Relaxed structures: P6/mmm TaB2(10-11) on P3121 B2O3(01-11)

6 cells of TaB2(10-11) on 2 of B2O3(01-11), with [4-51-3] along [2-1-10]; the film is strained by +4.1% and −4.9% in the plane and +0.8% along its normal. The learned potential PET-MAD placed the film on the substrate, for up to three pairs of terminations. DFT then relaxed up to 6 Å on each side of the interface, with the rest of the substrate held and the rest of the film rigid, and the same atoms of each slab alone.

The strained slab of P6/mmm TaB2(10-11) alone (72 B and 36 Ta atoms), relaxed in r2SCAN+rVV10:
108
Lattice="-8.6476 0 0 2.1619 -9.0063 0 0 0 25.6" pbc="T T F"
B -4.085 -7.993 7.261
B -1.563 -6.492 7.26
B 0.96 -4.991 7.261
B -5.166 -3.49 7.261
B -2.644 -1.989 7.26
B -0.121 -0.488 7.26
B -2.469 -7.82 7.615
B 0.053 -6.319 7.611
B -6.072 -4.818 7.616
B -3.55 -3.317 7.613
B -1.028 -1.816 7.613
B -7.153 -0.315 7.613
Ta -0.198 -8.694 7.682
Ta -6.323 -7.193 7.682
Ta -3.801 -5.692 7.682
Ta -1.279 -4.191 7.682
Ta -7.404 -2.689 7.682
Ta -4.882 -1.189 7.682
B -1.873 -8.767 9.334
B 0.649 -7.266 9.334
B -5.476 -5.765 9.334
B -2.954 -4.264 9.334
B -0.432 -2.763 9.334
B -6.557 -1.262 9.334
Ta -4.136 -7.921 9.674
Ta -1.614 -6.42 9.674
Ta 0.909 -4.919 9.674
Ta -5.217 -3.418 9.674
Ta -2.694 -1.917 9.674
Ta -0.172 -0.416 9.674
B -0.293 -8.539 10.008
B -6.418 -7.038 10.008
B -3.896 -5.536 10.008
B -1.374 -4.036 10.008
B -7.5 -2.534 10.008
B -4.977 -1.034 10.008
B -5.793 -8.027 11.403
B -3.271 -6.526 11.403
B -0.749 -5.025 11.403
B -6.874 -3.524 11.403
B -4.352 -2.023 11.403
B -1.83 -0.522 11.403
Ta -1.942 -8.653 11.771
Ta 0.58 -7.152 11.771
Ta -5.545 -5.651 11.771
Ta -3.023 -4.15 11.771
Ta -0.501 -2.649 11.771
Ta -6.626 -1.147 11.771
B -4.234 -7.759 12.103
B -1.712 -6.258 12.103
B 0.81 -4.757 12.103
B -5.315 -3.256 12.103
B -2.793 -1.755 12.103
B -0.271 -0.254 12.103
B -3.62 -8.736 13.499
B -1.098 -7.236 13.499
B -7.224 -5.734 13.499
B -4.701 -4.233 13.499
B -2.179 -2.732 13.499
B -8.305 -1.231 13.499
Ta -5.908 -7.841 13.846
Ta -3.386 -6.34 13.846
Ta -0.864 -4.838 13.846
Ta -6.989 -3.337 13.846
Ta -4.467 -1.836 13.846
Ta -1.945 -0.335 13.846
B -2.064 -8.462 14.196
B 0.458 -6.961 14.196
B -5.667 -5.46 14.196
B -3.145 -3.959 14.196
B -0.623 -2.458 14.196
B -6.748 -0.957 14.196
B 1.077 -7.932 15.583
B -5.049 -6.431 15.583
B -2.527 -4.93 15.583
B -0.004 -3.429 15.583
B -6.13 -1.928 15.583
B -3.608 -0.427 15.583
Ta -3.737 -8.54 15.926
Ta -1.215 -7.039 15.926
Ta 1.308 -5.538 15.926
Ta -4.818 -4.037 15.926
Ta -2.296 -2.536 15.926
Ta 0.227 -1.035 15.926
B -5.994 -7.692 16.275
B -3.472 -6.191 16.275
B -0.95 -4.689 16.275
B -7.075 -3.188 16.275
B -4.553 -1.687 16.275
B -2.031 -0.186 16.275
B -5.397 -8.634 17.888
Ta 0.963 -7.74 17.922
B -2.874 -7.133 17.888
Ta -5.162 -6.239 17.922
B -0.352 -5.632 17.888
Ta -2.64 -4.738 17.922
B -6.478 -4.131 17.888
Ta -0.118 -3.237 17.922
B -3.955 -2.63 17.888
Ta -6.243 -1.736 17.922
B -1.433 -1.129 17.888
Ta -3.721 -0.235 17.922
B -3.783 -8.458 18.32
B -1.261 -6.957 18.32
B 1.261 -5.456 18.32
B -4.864 -3.955 18.32
B -2.342 -2.454 18.32
B 0.18 -0.953 18.32
